Relaxed crystal structures

Zr2V3Ir (P63/mmc), relaxed in r2SCAN:
{"group": "P6_3/mmc", "cell": {"a": 5.19, "c": 8.489}, "sites": [["Zr", "4f", "1/3", "2/3", 0.0591], ["V", "6h", 0.8301, 0.6602, 0.25], ["Ir", "2a", 0, 0, 0]]}

Zr2TiFe3Si3 (Ima2), relaxed in r2SCAN:
{"group": "Ima2", "cell": {"a": 7.052, "b": 11.424, "c": 6.536}, "sites": [["Zr", "4b", 0.25, -0.0043, 0.672], ["Zr", "4b", 0.25, 0.7068, 0.5534], ["Ti", "4b", 0.25, 0.2979, 0.5579], ["Fe", "4a", 0, 0, 0.0111], ["Fe", "8c", 0.0108, 0.1242, 0.3825], ["Si", "8c", 0.0127, 0.3291, 0.2609], ["Si", "4b", 0.25, 0.9988, 0.2561]]}

Zr2TiFe3Si3 (Ima2), no spin, relaxed in r2SCAN:
{"group": "Ima2", "cell": {"a": 7.11, "b": 11.083, "c": 6.377}, "sites": [["Zr", "4b", 0.25, -0.0064, 0.672], ["Zr", "4b", 0.25, 0.7206, 0.5248], ["Ti", "4b", 0.25, 0.3056, 0.554], ["Fe", "4a", 0, 0, 0.0094], ["Fe", "8c", 0.034, 0.1225, 0.3693], ["Si", "8c", 0.0187, 0.3282, 0.2494], ["Si", "4b", 0.25, 0.9785, 0.2546]]}

ZrCoAl (Cmcm), relaxed in r2SCAN:
{"group": "Cmcm", "cell": {"a": 5.064, "b": 8.742, "c": 8.434}, "sites": [["Zr", "8f", 0, 0.3369, 0.0683], ["Co", "8g", 0.2498, 0.078, 0.25], ["Al", "4c", 0, 0.8175, 0.25], ["Al", "4a", 0, 0, 0]]}

Zr2Co2BeSi (Pmc21), relaxed in r2SCAN:
{"group": "Pmc2_1", "cell": {"a": 3.936, "b": 6.657, "c": 6.416}, "sites": [["Zr", "2a", 0, 0.448, -0.0205], ["Zr", "2b", 0.5, 0.0686, 1.005], ["Co", "2a", 0, 0.8106, 0.1525], ["Co", "2b", 0.5, 0.686, 0.855], ["Si", "2a", 0, 0.8559, 0.7934], ["Be", "2b", 0.5, 0.6391, 0.1957]]}

Zr2Fe3Si4 (Cmce), relaxed in r2SCAN:
{"group": "Cmce", "cell": {"a": 5.185, "b": 13.999, "c": 6.839}, "sites": [["Zr", "8f", 0, 0.1047, 0.5968], ["Fe", "4a", 0, 0, 0], ["Fe", "8e", 0.25, 0.2311, 0.25], ["Si", "8e", 0.25, 0.0617, 0.25], ["Si", "8f", 0, 0.1743, 0.9789]]}

Zr2Fe3Si4 (Cmce), no spin, relaxed in r2SCAN:
{"group": "Cmce", "cell": {"a": 5.269, "b": 13.705, "c": 6.698}, "sites": [["Zr", "8f", 0, 0.11, 0.6004], ["Fe", "4a", 0, 0, 0], ["Fe", "8e", 0.25, 0.2318, 0.25], ["Si", "8e", 0.25, 0.0624, 0.25], ["Si", "8f", 0, 0.1784, 0.984]]}

HfZr2W6 (I41/amd), relaxed in r2SCAN:
{"group": "I4_1/amd", "origin": 1, "cell": {"a": 5.387, "c": 22.833}, "sites": [["Hf", "4a", 0, 0, 0], ["Zr", "8e", 0, 0, 0.3333], ["W", "8c", 0, 0.25, 0.125], ["W", "16h", 0, 0.2504, 0.4585]]}

ZrW2 (P63/mmc), no spin, relaxed in r2SCAN:
{"group": "P6_3/mmc", "cell": {"a": 5.425, "c": 8.727}, "sites": [["Zr", "4f", "1/3", "2/3", 0.06], ["W", "6h", 0.8308, 0.6616, 0.25], ["W", "2a", 0, 0, 0]]}

Zr2MnIrSi2 (Pmc21), relaxed in r2SCAN:
{"group": "Pmc2_1", "cell": {"a": 3.856, "b": 7.619, "c": 6.576}, "sites": [["Zr", "2a", 0, 0.4274, 0.03], ["Zr", "2b", 0.5, 0.0728, 0.9823], ["Mn", "2a", 0, 0.8118, 0.1542], ["Ir", "2b", 0.5, 0.6902, 0.8676], ["Si", "2a", 0, 0.8684, 0.7771], ["Si", "2b", 0.5, 0.6188, 0.2356]]}

Zr2MnIrSi2 (Pmn21), relaxed in r2SCAN:
{"group": "Pmn2_1", "cell": {"a": 3.891, "b": 6.531, "c": 7.593}, "sites": [["Zr", "2a", 0, 0.7746, 0.677], ["Zr", "2a", 0, 0.273, 0.8198], ["Mn", "2a", 0, 0.897, 0.0597], ["Ir", "2a", 0, 0.3977, 0.4402], ["Si", "2a", 0, 0.5209, 0.1226], ["Si", "2a", 0, 0.0258, 0.371]]}
